Relaxed point defects in SrCa3Cu4N4 (P-4m2)

Each is one defect in a periodic cell, named by the atoms that it adds and removes. Nearby atoms may have rearranged, and its site needn't be the most stable one. Unless it was free, the lattice is the bulk crystal's, which may come from another functional.

N in place of one Ca atom (Ca23Cu32N33Sr8, charge -1), loosely relaxed in r2SCAN:
96
Lattice="7.3677 7.3677 0 -7.3677 7.3677 0 0 0 13.8485" pbc="T T T"
Sr -3.622 3.642 0.003
Sr 3.66 3.669 0.004
Sr -3.672 7.376 0.022
Sr -0.012 7.391 0.014
N 0.482 12.9 1.402
N 0.001 1.999 1.699
Cu -5.206 5.405 1.833
Cu -1.812 1.812 1.892
Cu 1.814 1.828 1.866
Cu 1.764 5.521 1.898
N 3.518 5.545 1.898
N 0.011 5.561 1.924
N -3.693 9.213 1.906
Cu -1.848 9.22 1.912
N -0.003 9.25 1.92
Cu 1.844 9.233 1.901
N 3.691 9.211 1.909
N -3.493 5.526 2.025
Cu -1.745 5.547 1.957
Cu 5.248 5.662 1.958
N -0.421 12.946 2.321
Ca -3.635 3.641 3.616
Ca 0.004 3.559 3.565
Ca 3.65 3.662 3.586
Ca -3.745 7.4 3.632
Ca -0.001 7.403 3.585
Ca 3.684 7.417 3.637
Ca 0.044 11.087 3.64
N 1.832 3.677 5.243
Cu -1.827 5.528 5.233
Cu -1.841 9.223 5.237
N -1.833 11.066 5.24
N -1.816 3.681 5.261
Cu 1.826 5.523 5.252
Cu -5.507 5.551 5.269
Cu 5.469 5.56 5.252
N -1.826 7.377 5.252
N 1.794 7.371 5.271
Cu -5.518 9.184 5.277
Cu 1.836 9.215 5.281
Cu 5.51 9.188 5.265
N 1.856 11.056 5.275
N 5.328 7.378 5.435
N -5.369 7.366 5.454
Ca 7.35 7.363 6.802
Ca -3.673 3.69 6.935
Ca -0.001 3.682 6.917
Ca 3.683 3.688 6.922
Ca -0.015 7.37 6.939
Ca -0.009 11.066 6.929
Ca -3.61 7.37 6.984
Ca 3.6 7.368 6.99
Cu -1.844 1.849 8.642
N -0.002 1.834 8.598
Cu 1.84 1.845 8.619
N -3.681 5.518 8.64
N -0.002 5.522 8.618
N 3.676 5.512 8.647
Cu 5.522 5.523 8.631
N -3.681 9.225 8.64
N -0.002 9.226 8.622
N 3.677 9.23 8.647
N -0.003 12.9 8.599
Cu 1.84 12.892 8.621
Cu -1.841 5.521 8.653
Cu 1.836 5.519 8.656
Cu -1.841 9.219 8.655
Cu 1.837 9.222 8.655
Ca -3.695 3.694 10.302
Ca 0.004 3.668 10.287
Ca 3.679 3.685 10.298
Ca -3.699 7.368 10.308
Ca -0.012 7.372 10.293
Ca 3.677 7.37 10.297
Ca 7.364 7.364 10.269
Ca 0 11.074 10.289
Cu 1.842 1.842 11.949
N -1.842 3.686 11.923
N 1.846 3.686 11.938
Cu -1.847 5.527 11.939
Cu 1.841 5.527 11.932
N 1.819 7.369 11.942
N 5.495 7.369 11.932
Cu -1.848 9.209 11.943
Cu 1.839 9.21 11.941
Cu 5.517 9.211 11.929
N -1.852 11.051 11.931
Cu -5.525 5.527 11.975
Cu 5.518 5.528 11.964
N -5.534 7.369 11.969
N -1.85 7.369 11.965
N 1.842 11.049 11.957
Sr -0.06 0.084 13.837
Sr -0.015 3.763 13.81
Sr 3.641 7.397 13.845
Sr -0.029 11.009 13.779

N in place of one Ca atom (Ca23Cu32N33Sr8, charge -3), loosely relaxed in r2SCAN:
96
Lattice="7.3677 7.3677 0 -7.3677 7.3677 0 0 0 13.8485" pbc="T T T"
Sr 0.002 0.028 0.024
Sr -0.005 3.659 0.014
Sr 3.678 3.686 0.006
Sr 0.007 11.094 0.026
Cu -1.844 5.53 1.846
Cu 1.832 5.526 1.841
Cu -1.848 9.222 1.847
Cu 1.813 9.263 1.821
N 3.647 9.287 1.783
Cu 1.837 1.839 1.915
N -0.004 1.858 1.912
N -0.006 5.543 1.889
N 3.669 5.537 1.865
Cu -5.544 5.559 1.896
N -3.69 5.556 1.853
Cu 5.514 5.568 1.883
N -3.684 9.237 1.878
N -0.018 9.223 1.891
Cu -1.861 1.863 1.961
N -0.017 12.908 1.964
Ca 3.492 7.446 3.435
Ca -3.741 3.748 3.54
Ca -3.577 7.386 3.515
Ca 0.009 3.704 3.58
Ca 3.691 3.704 3.574
Ca -0.009 7.38 3.575
Ca -0.008 11.048 3.609
Ca 7.343 7.367 3.785
N 5.164 7.546 4.838
Cu 5.296 9.372 4.931
N -5.299 7.366 5.01
Cu -5.531 5.551 5.241
N 1.797 7.348 5.224
Cu -5.477 9.177 5.201
N -1.886 10.965 5.188
N 1.835 3.665 5.27
N -1.791 3.754 5.298
Cu 1.842 5.511 5.273
Cu -1.835 5.554 5.255
N -1.799 7.361 5.275
Cu -1.816 9.17 5.31
Cu 1.88 9.198 5.268
N 1.841 11.05 5.271
Cu -1.564 12.698 5.641
N 6.065 7.122 5.817
Ca 0.01 3.541 6.948
Ca -3.665 3.678 6.922
Ca -3.776 7.35 6.898
Ca 0.03 7.333 6.922
Ca 3.872 7.352 6.855
Ca -3.678 11.018 6.932
Ca 0.098 11.033 7.013
N -3.667 5.519 8.621
Cu -1.826 5.524 8.593
N 0.02 5.524 8.585
Cu 1.868 5.514 8.574
N 3.712 5.508 8.626
N 0.038 9.126 8.621
Cu 1.89 9.149 8.617
N -3.662 9.185 8.623
Cu -1.816 9.166 8.607
N 3.731 9.189 8.605
Cu -1.779 12.836 8.559
Cu 1.844 12.86 8.642
Cu -1.786 1.849 8.689
Cu -5.52 9.201 8.667
N 0.034 1.981 8.842
N 0.039 12.689 8.852
Ca 0.008 14.705 10.178
Ca 0.02 3.757 10.332
Ca 0.022 7.335 10.281
Ca 3.711 7.336 10.258
Ca -3.67 7.356 10.277
Ca -3.659 11.046 10.285
Ca 3.692 11.041 10.275
Ca 0.002 10.938 10.356
Cu -1.836 1.84 11.932
Cu 1.843 1.841 11.938
Cu -5.525 5.525 11.943
N -5.526 7.366 11.924
N -1.829 7.365 11.944
N 1.864 7.363 11.942
N 5.545 7.363 11.924
N -1.843 3.688 11.954
N 1.86 3.688 11.972
Cu -1.838 5.528 11.969
Cu 1.855 5.527 11.984
Cu -1.839 9.203 11.99
Cu 1.857 9.204 11.977
N -1.847 11.043 12
N 1.854 11.044 11.967
Cu -1.832 12.891 11.972
Sr -3.675 3.717 13.822
Sr -3.707 7.399 13.827
Sr 0.01 7.382 13.841
Sr 3.715 7.402 13.814

N in place of one Ca atom (Ca23Cu32N33Sr8, charge -2, atomic moments summing to 0.7 μB), loosely relaxed in r2SCAN:
96
Lattice="7.3677 7.3677 0 -7.3677 7.3677 0 0 0 13.8485" pbc="T T T"
Sr 0.003 3.661 0.01
Sr 3.681 3.694 -0.001
Sr 0.01 11.074 0.012
Cu -1.837 5.527 1.847
Cu -1.839 9.212 1.842
Cu 1.834 9.231 1.843
N 3.672 9.256 1.837
N 0 1.833 1.933
Cu -1.845 1.85 1.918
Cu -5.53 5.539 1.876
N -3.681 5.545 1.855
N 0.003 5.535 1.895
Cu 1.841 5.53 1.853
N 3.682 5.533 1.884
Cu 5.525 5.537 1.878
Cu -5.526 9.208 1.91
N -3.678 9.229 1.873
N -0.002 9.208 1.887
N -0.004 12.894 1.934
Ca -3.737 3.754 3.546
Ca -3.586 7.381 3.512
Ca 3.551 7.412 3.46
Ca 0.013 3.709 3.579
Ca 3.678 3.684 3.565
Ca 0.007 7.373 3.571
Ca 0.007 11.031 3.584
Ca 0.018 14.702 3.677
N 5.331 7.631 4.827
N -5.342 7.371 5.005
Cu -2.05 2.05 5.052
Cu -5.542 5.554 5.239
N 1.858 7.354 5.232
Cu -5.511 9.184 5.199
N -1.892 10.942 5.166
N 1.824 3.671 5.268
N -1.793 3.79 5.299
Cu 1.847 5.515 5.264
Cu -1.847 5.574 5.262
N -1.791 7.366 5.262
Cu -1.801 9.16 5.299
Cu 1.876 9.206 5.257
N 1.834 11.053 5.269
Cu -1.547 12.649 5.559
N 5.905 7.037 5.905
Ca -3.682 3.703 6.94
Ca 0.032 7.343 6.93
Ca -3.792 7.362 6.901
Ca 3.805 7.398 6.915
Ca -3.692 11.015 6.932
Ca 0.014 3.576 6.963
Ca 0.091 11.024 7.018
N -3.677 5.531 8.62
Cu -1.832 5.529 8.601
N 0.016 5.537 8.583
Cu 1.865 5.525 8.587
N 3.709 5.523 8.604
N 0.027 9.132 8.623
N -3.672 9.192 8.613
Cu -1.827 9.175 8.611
Cu 1.876 9.172 8.641
N 3.716 9.21 8.623
Cu -1.792 12.826 8.592
Cu 1.832 12.872 8.639
Cu 1.837 1.837 8.662
Cu -1.797 1.868 8.677
N 0.023 1.988 8.824
N 0.025 12.689 8.832
Ca 0 14.712 10.165
Ca -3.674 3.688 10.285
Ca 0.017 3.758 10.334
Ca 0.013 7.34 10.286
Ca 3.708 7.345 10.276
Ca -3.672 7.362 10.279
Ca -3.662 11.049 10.281
Ca -0.001 10.948 10.359
Cu -1.839 1.841 11.937
Cu 1.842 1.842 11.934
N -5.534 7.367 11.91
N -1.834 7.366 11.948
N 1.862 7.365 11.948
N 5.542 7.364 11.925
Cu 1.839 12.894 11.939
N -1.839 3.689 11.965
N 1.863 3.689 11.972
Cu -1.839 5.529 11.972
Cu 1.857 5.527 11.977
Cu -1.842 9.203 11.986
Cu 1.856 9.205 11.971
N -1.849 11.043 11.999
N 1.857 11.045 11.971
Cu -1.834 12.89 11.962
Sr 0.002 0.013 13.84
Sr -3.674 3.71 13.828
Sr -3.701 7.378 13.818
Sr 0.003 7.369 13.836
Sr 3.717 7.38 13.811

N in place of one Cu atom (Ca24Cu31N33Sr8, charge -2), loosely relaxed in r2SCAN:
96
Lattice="7.3677 7.3677 0 -7.3677 7.3677 0 0 0 13.8485" pbc="T T T"
Sr -0.008 3.702 0.004
Sr 3.68 3.693 0.008
Sr -3.693 7.372 0.004
Sr -0.008 7.369 0.006
Sr 3.681 7.371 0.004
Sr 0 11.07 0.001
Sr -0.004 14.729 0.01
Cu 1.837 1.849 1.818
Cu -1.841 1.849 1.857
N -0.003 1.854 1.881
N -3.681 5.523 1.857
Cu -1.843 5.527 1.916
N -0.001 5.514 1.901
Cu 1.838 5.529 1.9
N 3.679 5.515 1.903
Cu 5.52 5.528 1.916
N -3.689 9.218 1.878
Cu -1.85 9.219 1.865
N -0.006 9.224 1.889
Cu 1.838 9.219 1.898
N 3.682 9.213 1.884
N -0.008 12.897 1.882
Cu -5.528 5.531 1.972
Ca 0.065 0.064 3.607
Ca 0.079 3.64 3.626
Ca 3.588 3.633 3.624
Ca -3.664 3.686 3.558
Ca -3.766 7.426 3.603
Ca -0.013 7.371 3.568
Ca 3.679 7.368 3.567
Ca -0.025 11.062 3.568
Cu 1.914 12.753 5.007
N -5.505 8.386 5.052
N -1.82 3.69 5.238
N 1.839 3.869 5.239
Cu -1.87 5.537 5.223
Cu 5.519 5.536 5.226
Cu 1.84 5.641 5.217
N -1.855 7.383 5.246
N 5.527 7.381 5.24
Cu -1.84 9.221 5.227
Cu 1.844 9.221 5.18
Cu 5.508 9.221 5.23
N -1.871 11.06 5.238
N 1.827 7.445 5.258
N 1.812 10.99 5.307
N -5.586 7.087 5.436
Ca 0.079 3.655 6.846
Ca 3.592 3.655 6.849
Ca -0.005 0.072 6.91
Ca -3.682 3.707 6.898
Ca -3.721 7.446 6.887
Ca -0.009 7.379 6.901
Ca 3.671 7.384 6.9
Ca -0.019 11.068 6.9
Cu -1.845 1.857 8.63
N -0.001 1.868 8.627
Cu -5.532 5.545 8.629
Cu -1.847 5.533 8.598
N -0.006 5.531 8.592
Cu 1.835 5.533 8.612
N 3.677 5.534 8.599
Cu 5.516 5.534 8.598
N -3.691 5.556 8.589
N -3.695 9.23 8.619
Cu -1.852 9.223 8.631
N -0.008 9.228 8.605
Cu 1.837 9.22 8.626
N 3.68 9.229 8.609
N -0.008 12.918 8.583
Cu 1.836 1.854 8.691
Ca -3.691 3.702 10.276
Ca -0.013 3.709 10.281
Ca 3.683 3.707 10.28
Ca -3.686 7.378 10.283
Ca -0.007 7.375 10.275
Ca 3.678 7.378 10.278
Ca 7.356 7.377 10.286
Ca -0.01 11.072 10.278
Cu 1.837 1.849 11.939
N -1.853 3.694 11.938
N 1.835 3.694 11.935
Cu -5.53 5.532 11.934
Cu -1.847 5.534 11.945
Cu 1.839 5.533 11.943
N -5.531 7.372 11.933
N -1.845 7.376 11.936
N 1.838 7.375 11.932
N 5.515 7.376 11.937
Cu -1.844 9.219 11.946
Cu 1.835 9.216 11.94
N -1.842 11.061 11.939
N 1.834 11.058 11.926
Cu -1.847 1.851 11.95
Cu 5.522 5.534 11.951
Sr 3.672 11.059 13.844

N in place of one Cu atom (Ca24Cu31N33Sr8, charge -1, atomic moments summing to 0.7 μB), loosely relaxed in r2SCAN:
96
Lattice="7.3677 7.3677 0 -7.3677 7.3677 0 0 0 13.8485" pbc="T T T"
Sr -0.001 3.699 0.008
Sr 3.666 3.694 0.005
Sr 0.003 7.358 0.007
Sr 3.669 7.363 0.001
Sr -0.001 11.066 0
Cu 1.837 1.84 1.813
Cu -1.845 1.845 1.854
N -0.006 1.84 1.879
Cu -5.526 5.53 1.919
N -3.683 5.523 1.872
Cu -1.839 5.526 1.914
N 0 5.509 1.916
Cu 1.839 5.525 1.905
N 3.681 5.516 1.909
Cu 5.518 5.528 1.918
N -3.689 9.21 1.877
Cu -1.849 9.212 1.867
N -0.006 9.213 1.897
Cu 1.837 9.216 1.888
N 3.68 9.21 1.883
N -0.003 12.894 1.907
Ca -0.028 0.044 3.558
Ca 0.098 3.62 3.642
Ca 3.595 3.636 3.627
Ca -3.656 3.688 3.554
Ca -3.716 7.406 3.569
Ca -0.014 7.369 3.572
Ca 3.659 7.372 3.567
Ca -0.012 11.051 3.566
N -5.56 8.405 4.841
N -1.805 3.688 5.243
Cu -5.341 5.448 5.155
Cu -1.887 5.536 5.228
Cu 5.509 5.534 5.222
Cu 1.845 5.655 5.244
N 5.501 7.378 5.241
N 1.804 7.475 5.236
Cu -1.843 9.223 5.236
Cu 5.496 9.22 5.233
Cu 1.873 9.257 5.211
N -1.849 11.061 5.238
N 1.86 3.879 5.282
N -1.865 7.386 5.262
N 1.806 11.047 5.28
N -5.639 7.19 5.375
Ca -3.666 3.689 6.915
Ca 0.07 3.687 6.871
Ca 3.621 3.693 6.878
Ca -3.691 7.397 6.911
Ca -0.007 7.379 6.908
Ca 3.655 7.379 6.907
Ca 7.301 7.428 6.923
Ca -0.014 11.065 6.91
Cu -1.845 1.852 8.635
N -0.001 1.864 8.604
Cu -5.532 5.542 8.612
N -3.689 5.547 8.593
Cu -1.844 5.533 8.612
N -0.006 5.534 8.606
Cu 1.836 5.54 8.63
N 3.678 5.536 8.615
Cu 5.516 5.536 8.61
N -3.695 9.216 8.589
Cu -1.851 9.216 8.62
N -0.008 9.226 8.604
Cu 1.836 9.216 8.626
N 3.68 9.222 8.617
N -0.007 12.918 8.579
Cu 1.836 1.848 8.662
Ca -0.006 0.007 10.286
Ca -3.692 3.698 10.285
Ca -0.009 3.702 10.284
Ca 3.681 3.695 10.282
Ca -3.684 7.376 10.286
Ca -0.001 7.376 10.286
Ca 3.677 7.377 10.29
Ca -0.007 11.068 10.281
Cu -1.845 1.847 11.946
Cu 1.837 1.847 11.933
N -1.852 3.69 11.938
N 1.835 3.69 11.93
Cu -5.529 5.53 11.936
Cu -1.845 5.531 11.941
Cu 1.839 5.53 11.943
Cu 5.52 5.53 11.943
N -5.526 7.37 11.927
N -1.842 7.373 11.938
N 1.84 7.374 11.945
N 5.518 7.372 11.939
Cu -1.842 9.215 11.944
Cu 1.835 9.215 11.944
N -1.845 11.057 11.937
N 1.831 11.057 11.93
Sr -3.693 7.365 13.839
Sr 3.668 11.056 13.84
Sr -0.001 14.721 13.84

Sr in place of one N atom (Ca24Cu32N31Sr9, charge +1), loosely relaxed in r2SCAN:
96
Lattice="7.3677 7.3677 0 -7.3677 7.3677 0 0 0 13.8485" pbc="T T T"
Sr 0.004 3.853 0.003
Sr -3.677 3.684 0.065
Sr 3.676 3.688 0.063
Sr -0.001 7.307 0.06
Sr -3.689 7.442 0.064
Sr 3.678 7.439 0.061
Sr -0.003 10.551 0.194
Sr -0.014 0.661 0.332
N 0.002 12.992 1.577
Cu -5.547 5.563 1.828
Cu 5.549 5.566 1.826
Cu -1.852 5.532 1.929
N 0.002 5.541 1.921
Cu 1.854 5.531 1.932
N -3.704 5.552 1.905
N 3.707 5.551 1.905
Cu 1.922 2.002 2.033
N -3.598 9.242 1.968
N 3.61 9.239 1.951
Cu -1.913 1.983 2.086
Cu -1.812 9.133 2.082
N 0.005 9.098 2.119
Cu 1.822 9.135 2.066
Ca 0.001 0.032 3.592
Ca -3.717 3.738 3.584
Ca 0.001 3.697 3.567
Ca 3.717 3.736 3.587
Ca -3.697 7.374 3.585
Ca 3.697 7.369 3.584
Ca -0.001 11.082 3.591
Ca 0.002 7.298 3.655
Cu -1.836 1.867 5.168
Cu 1.832 1.866 5.185
Cu -1.839 9.226 5.235
Cu 1.839 9.226 5.244
Cu -1.815 12.917 5.228
Cu 1.811 12.917 5.227
N -1.857 3.708 5.29
N 1.853 3.706 5.289
Cu -1.855 5.543 5.25
Cu 1.854 5.543 5.256
N -5.551 7.387 5.257
N -1.863 7.383 5.304
N 1.864 7.383 5.302
N 5.55 7.386 5.259
N -1.814 11.078 5.262
N 1.811 11.078 5.257
Ca -0.002 0.023 6.936
Ca -3.702 3.726 6.918
Ca -0.004 3.728 6.923
Ca 3.699 3.725 6.92
Ca -3.705 7.387 6.922
Ca 3.703 7.391 6.921
Ca -0.003 11.096 6.943
Ca -0.002 7.389 6.95
Cu -1.841 1.88 8.6
N 0 1.905 8.591
Cu 1.841 1.88 8.598
N -3.684 5.562 8.616
N 0 5.562 8.629
N 3.684 5.563 8.618
N -3.684 9.247 8.568
Cu -1.841 9.233 8.606
N 0 9.227 8.617
Cu 1.84 9.233 8.604
N 3.684 9.249 8.568
Cu -1.843 5.547 8.657
Cu 1.842 5.546 8.656
Cu -5.523 5.559 8.734
Cu 5.523 5.561 8.729
N 0 12.939 8.704
Ca 0.001 0.149 10.263
Ca -3.651 3.674 10.258
Ca 0.002 3.736 10.302
Ca 3.653 3.673 10.259
Ca 0 7.397 10.319
Ca -3.645 7.47 10.26
Ca 3.646 7.47 10.258
Ca 0.002 11.014 10.265
Cu -5.027 5.584 11.737
Cu 5.031 5.585 11.742
N -1.843 3.732 11.935
N 1.846 3.733 11.932
Cu 1.936 5.585 11.946
Cu -1.904 9.285 11.943
Cu 1.903 9.285 11.943
Cu -1.939 5.585 11.95
N -5.605 7.39 12.028
N -1.837 7.444 11.967
N 1.837 7.443 11.959
N 5.606 7.391 12.033
Cu -5.469 9.255 11.958
Cu 5.467 9.255 11.953
N -1.76 11.156 12.016
N 1.761 11.157 12.02
Sr 0.005 13.018 12.82

Sr in place of one N atom (Ca24Cu32N31Sr9, charge +3), loosely relaxed in r2SCAN:
96
Lattice="7.3677 7.3677 0 -7.3677 7.3677 0 0 0 13.8485" pbc="T T T"
Sr -0.001 3.678 0.001
Sr -0.002 7.378 0.022
Sr 0 11.043 0.022
N 0.001 1.843 1.925
N -3.683 5.528 1.869
Cu -1.84 5.527 1.907
Cu 1.841 5.528 1.905
N 3.684 5.526 1.869
N 0.001 5.55 1.899
N -3.682 9.207 1.901
Cu -1.839 9.208 1.934
N 0.001 9.209 1.943
Cu 1.84 9.209 1.931
N 3.683 9.208 1.903
Cu -1.84 12.893 1.907
N 0.001 12.871 1.896
Cu 1.841 12.893 1.906
Cu -5.523 9.208 2.012
Cu 5.523 9.21 2.013
Ca 0.002 3.732 3.492
Ca -3.642 7.333 3.493
Ca 3.642 7.332 3.492
Ca -3.645 11.085 3.49
Ca 3.646 11.086 3.491
Ca 0.002 14.69 3.485
Ca 0.002 7.373 3.576
Ca 0.001 11.045 3.571
Cu -5.17 9.209 4.888
Cu 5.17 9.209 4.881
Cu -5.4 5.525 5.137
Cu 5.401 5.525 5.135
Cu -1.957 5.523 5.151
Cu 1.959 5.524 5.152
Cu -1.935 9.209 5.228
Cu 1.937 9.209 5.228
N -1.745 3.641 5.312
N 1.747 3.642 5.312
N -5.618 7.405 5.303
N -1.867 7.353 5.28
N 1.867 7.354 5.28
N 5.619 7.405 5.303
N -1.861 11.065 5.281
N 1.863 11.065 5.279
Sr -0.004 1.824 6.335
Ca 0.002 4.522 6.798
Ca 0.001 13.871 6.764
Ca -3.643 3.681 6.972
Ca 3.642 3.684 6.972
Ca -3.729 7.372 6.972
Ca 3.728 7.374 6.973
Ca -0.002 7.535 6.979
Ca -0.001 10.875 6.979
N -3.684 5.529 8.638
N 3.684 5.53 8.638
N -3.783 9.212 8.641
N 3.782 9.212 8.643
Cu -1.856 5.611 8.747
Cu 1.856 5.612 8.747
N 0 5.735 8.728
Cu -1.896 9.21 8.696
N 0 9.21 8.665
Cu 1.894 9.21 8.694
N 0 12.698 8.719
Cu -1.855 12.816 8.743
Cu 1.855 12.816 8.741
Cu -1.722 1.851 8.816
Cu 1.723 1.85 8.813
Ca -3.67 3.686 10.352
Ca 3.669 3.688 10.353
Ca -0.001 3.823 10.362
Ca -3.698 7.37 10.35
Ca 3.696 7.372 10.35
Ca 0.002 7.453 10.396
Ca 0.001 10.974 10.39
Ca 0 14.603 10.356
Cu -1.783 1.844 11.859
Cu 1.782 1.844 11.863
Cu -1.841 12.886 11.945
Cu 1.841 12.885 11.948
N -1.824 3.689 11.958
N 1.821 3.69 11.958
Cu -1.841 5.537 11.95
Cu 1.841 5.538 11.953
N -5.544 7.366 11.953
N -1.865 7.373 11.991
N 1.865 7.373 11.992
N 5.541 7.367 11.953
Cu -1.861 9.211 11.976
Cu 1.859 9.211 11.982
N -1.861 11.049 11.989
N 1.861 11.049 11.988
Sr -0.004 0.008 13.843
Sr -3.661 3.677 13.84
Sr 3.656 3.675 13.841
Sr -3.71 7.376 13.841
Sr 3.708 7.376 13.84

Sr in place of one N atom (Ca24Cu32N31Sr9, charge +2, atomic moments summing to 0.6 μB), loosely relaxed in r2SCAN:
96
Lattice="7.3677 7.3677 0 -7.3677 7.3677 0 0 0 13.8485" pbc="T T T"
Sr -3.675 3.689 0.053
Sr 3.673 3.689 0.054
Sr -0.002 7.307 0.054
Sr -3.689 7.436 0.057
Sr 3.683 7.435 0.056
Sr -0.001 10.541 0.186
Sr -0.005 0.652 0.275
N 0.002 12.994 1.556
Cu -5.546 5.561 1.816
Cu 5.548 5.562 1.815
Cu -1.854 5.53 1.932
N 0.002 5.529 1.924
Cu 1.856 5.53 1.932
N -3.703 5.556 1.899
N 3.705 5.556 1.899
N -3.657 9.244 1.974
N 3.662 9.245 1.968
Cu -1.867 1.977 2.112
Cu 1.871 1.979 2.101
Cu -1.841 9.145 2.08
N 0.002 9.096 2.106
Cu 1.845 9.147 2.075
Ca -3.718 3.747 3.596
Ca 3.717 3.747 3.597
Ca 0 3.751 3.617
Ca -3.7 7.365 3.596
Ca 3.701 7.365 3.595
Ca -0.001 11.076 3.595
Ca 0.001 14.722 3.609
Ca 0.002 7.307 3.655
Cu -1.826 1.871 5.16
Cu 1.824 1.872 5.171
Cu -1.84 9.229 5.232
Cu 1.839 9.229 5.237
Cu -1.812 12.918 5.23
Cu 1.81 12.918 5.232
N -1.857 3.712 5.285
N 1.853 3.712 5.284
Cu -1.858 5.549 5.251
Cu 1.857 5.549 5.258
N -5.552 7.39 5.256
N -1.866 7.387 5.294
N 1.867 7.388 5.294
N 5.551 7.39 5.257
N -1.814 11.079 5.259
N 1.81 11.08 5.256
Ca -0.002 0.026 6.941
Ca -3.701 3.727 6.921
Ca -0.003 3.729 6.934
Ca 3.698 3.725 6.922
Ca -3.707 7.39 6.924
Ca -0.002 7.389 6.95
Ca 3.705 7.392 6.924
Ca -0.002 11.097 6.943
Cu -1.841 1.884 8.604
N 0 1.906 8.593
Cu 1.841 1.884 8.603
N -3.683 5.564 8.617
N 0 5.562 8.63
N 3.684 5.564 8.619
N -3.684 9.247 8.566
Cu -1.84 9.234 8.6
N 0 9.225 8.609
Cu 1.841 9.233 8.599
N 3.685 9.249 8.566
Cu -5.523 5.564 8.728
Cu -1.843 5.553 8.657
Cu 1.843 5.553 8.654
Cu 5.523 5.565 8.726
N 0 12.938 8.706
Ca 0.001 0.145 10.259
Ca -3.65 3.673 10.252
Ca 0.002 3.738 10.298
Ca 3.653 3.672 10.253
Ca 0.001 7.396 10.317
Ca -3.644 7.47 10.254
Ca 3.645 7.47 10.254
Ca 0.002 11.008 10.256
Cu -5.015 5.58 11.741
Cu 5.018 5.58 11.745
N -1.841 3.727 11.946
N 1.844 3.728 11.945
Cu -1.946 5.583 11.945
Cu 1.946 5.583 11.945
Cu -5.47 9.251 11.949
Cu -1.903 9.281 11.944
Cu 1.903 9.281 11.944
Cu 5.471 9.251 11.949
N -5.611 7.385 12.044
N -1.841 7.439 11.975
N 1.841 7.439 11.972
N 5.612 7.385 12.047
N -1.759 11.152 12.024
N 1.76 11.152 12.024
Sr 0.003 12.992 12.787
Sr 0.001 3.867 13.827

Sr in place of one Cu atom (Ca24Cu31N32Sr9, charge +1), loosely relaxed in r2SCAN:
96
Lattice="7.3677 7.3677 0 -7.3677 7.3677 0 0 0 13.8485" pbc="T T T"
N -3.684 5.452 1.807
Cu -1.837 5.497 1.822
Cu 1.832 5.565 1.827
N 3.684 5.594 1.806
Cu 5.531 5.551 1.821
Cu 1.832 12.85 1.828
Cu -1.841 1.842 1.908
N -0.003 5.537 1.867
N -0.031 9.207 1.905
Cu 1.822 9.209 1.881
N 3.674 9.208 1.889
N -0.003 12.88 1.868
N 0.003 1.842 1.951
Cu 1.837 1.84 1.967
Cu -1.878 9.206 1.977
N -3.715 9.206 2.194
Ca 3.715 3.945 3.48
Ca -3.654 7.102 3.482
Ca -0.008 7.367 3.548
Ca 3.666 7.403 3.543
Ca -0.008 11.048 3.548
Ca 3.667 11.013 3.545
Ca -0.009 3.729 3.562
Ca -0.009 14.69 3.562
Cu -1.843 1.842 5.234
N -1.862 3.684 5.247
N 1.774 3.842 5.245
Cu -1.834 5.518 5.231
Cu 5.533 5.534 5.23
Cu 1.764 5.627 5.234
N -5.597 7.208 5.245
N -1.936 7.372 5.247
N 5.502 7.368 5.247
Cu -1.69 9.21 5.234
Cu 1.804 9.209 5.229
N -1.935 11.048 5.245
Cu 1.763 12.791 5.234
N 1.834 7.42 5.25
Sr -4.531 9.208 5.277
N 1.834 10.998 5.251
Ca -0.014 3.735 6.921
Ca -0.011 7.364 6.932
Ca 3.663 7.41 6.939
Ca 3.664 11.006 6.938
Ca -0.011 11.051 6.932
Ca -0.015 14.683 6.922
Ca 3.719 3.967 7.001
Ca -3.651 7.081 7
N -3.714 9.208 8.308
Cu 1.838 1.842 8.531
Cu -1.879 9.207 8.515
Cu -1.841 1.842 8.602
N 0.003 1.843 8.553
N -0.006 5.536 8.635
N -0.031 9.207 8.592
Cu 1.822 9.208 8.635
N 3.674 9.208 8.616
N -0.006 12.878 8.634
N -3.687 5.449 8.693
Cu -1.839 5.489 8.703
Cu 1.83 5.57 8.701
N 3.68 5.597 8.692
Cu 5.528 5.558 8.703
Cu 1.829 12.844 8.7
Ca 0.007 0.013 10.294
Ca 0.007 3.669 10.295
Ca -3.694 7.378 10.291
Ca -0.028 7.388 10.305
Ca 3.675 7.403 10.318
Ca -3.694 11.039 10.292
Ca -0.03 11.028 10.304
Ca 3.676 11.012 10.319
Cu -1.837 1.842 11.943
Cu 1.843 1.842 11.944
N -1.826 3.681 11.939
N 1.854 3.681 11.939
Cu -1.847 5.523 11.938
Cu 1.842 5.528 11.937
Cu 5.519 5.528 11.938
N -5.511 7.37 11.94
N -1.883 7.37 11.942
N 1.817 7.369 11.942
N 5.539 7.37 11.939
Cu 1.824 9.209 11.944
N -1.881 11.049 11.944
N 1.814 11.049 11.941
Cu 1.842 12.89 11.937
Cu -1.879 9.209 11.957
Sr 0.005 3.68 13.835
Sr -7.364 7.369 13.836
Sr -3.698 7.384 13.843
Sr -0.027 7.376 13.826
Sr 3.671 7.406 13.814
Sr -3.702 11.032 13.841
Sr -0.026 11.04 13.828
Sr 3.672 11.01 13.813
